Relaxed structures: Zr5C4

In Zr5C4, every C atom was replaced by B or Si. Each began in the structure of Zr5C4, and the atoms and the lattice relaxed within its symmetry.

Zr5C4 (R-3m), relaxed in PBEsol (Quantum ESPRESSO):
{"group": "R-3m", "cell": {"a": 3.318, "c": 40.046}, "sites": [["C", "6c", 0, 0, 0.102], ["C", "6c", 0, 0, 0.2995], ["Zr", "3a", 0, 0, 0], ["Zr", "6c", 0, 0, 0.2025], ["Zr", "6c", 0, 0, 0.3988]]}

Zr5C4 (R-3m), relaxed in GAM (VASP):
{"group": "R-3m", "cell": {"a": 3.341, "c": 40.279}, "sites": [["C", "6c", 0, 0, 0.1023], ["C", "6c", 0, 0, 0.2995], ["Zr", "3a", 0, 0, 0], ["Zr", "6c", 0, 0, 0.2025], ["Zr", "6c", 0, 0, 0.3987]]}

Zr5B4 (R-3m), relaxed in PBEsol (Quantum ESPRESSO):
{"group": "R-3m", "cell": {"a": 3.451, "c": 40.699}, "sites": [["B", "6c", 0, 0, 0.1049], ["B", "6c", 0, 0, 0.299], ["Zr", "3a", 0, 0, 0], ["Zr", "6c", 0, 0, 0.1988], ["Zr", "6c", 0, 0, 0.4025]]}

Zr5B4 (R-3m), relaxed in GAM (VASP):
{"group": "R-3m", "cell": {"a": 3.409, "c": 41.063}, "sites": [["B", "6c", 0, 0, 0.1031], ["B", "6c", 0, 0, 0.2989], ["Zr", "3a", 0, 0, 0], ["Zr", "6c", 0, 0, 0.1988], ["Zr", "6c", 0, 0, 0.4022]]}

Zr5Si4 (R-3m), relaxed in r2SCAN (VASP):
{"group": "R-3m", "cell": {"a": 3.961, "c": 40.316}, "sites": [["Si", "6c", 0, 0, 0.1098], ["Si", "6c", 0, 0, 0.297], ["Zr", "3a", 0, 0, 0], ["Zr", "6c", 0, 0, 0.1925], ["Zr", "6c", 0, 0, 0.4051]]}

Zr5Si4 (R-3m), relaxed in PBEsol (Quantum ESPRESSO):
{"group": "R-3m", "cell": {"a": 3.939, "c": 39.445}, "sites": [["Si", "6c", 0, 0, 0.1094], ["Si", "6c", 0, 0, 0.2972], ["Zr", "3a", 0, 0, 0], ["Zr", "6c", 0, 0, 0.1925], ["Zr", "6c", 0, 0, 0.4049]]}

Zr5B4 (R-3m), held on the lattice of Zr5C4, relaxed in r2SCAN (VASP):
{"group": "R-3m", "cell": {"a": 3.349, "c": 40.508}, "sites": [["B", "6c", 0, 0, 0.1059], ["B", "6c", 0, 0, 0.2984], ["Zr", "3a", 0, 0, 0], ["Zr", "6c", 0, 0, 0.1971], ["Zr", "6c", 0, 0, 0.4033]]}

Zr5B4 (R-3m), held on the lattice of Zr5C4, relaxed in PBEsol (Quantum ESPRESSO):
{"group": "R-3m", "cell": {"a": 3.318, "c": 40.046}, "sites": [["B", "6c", 0, 0, 0.1058], ["B", "6c", 0, 0, 0.2983], ["Zr", "3a", 0, 0, 0], ["Zr", "6c", 0, 0, 0.1966], ["Zr", "6c", 0, 0, 0.4033]]}

Zr5B4 (R-3m), held on the lattice of Zr5C4, relaxed in GAM (VASP):
{"group": "R-3m", "cell": {"a": 3.341, "c": 40.28}, "sites": [["B", "6c", 0, 0, 0.1038], ["B", "6c", 0, 0, 0.2986], ["Zr", "3a", 0, 0, 0], ["Zr", "6c", 0, 0, 0.1976], ["Zr", "6c", 0, 0, 0.4026]]}
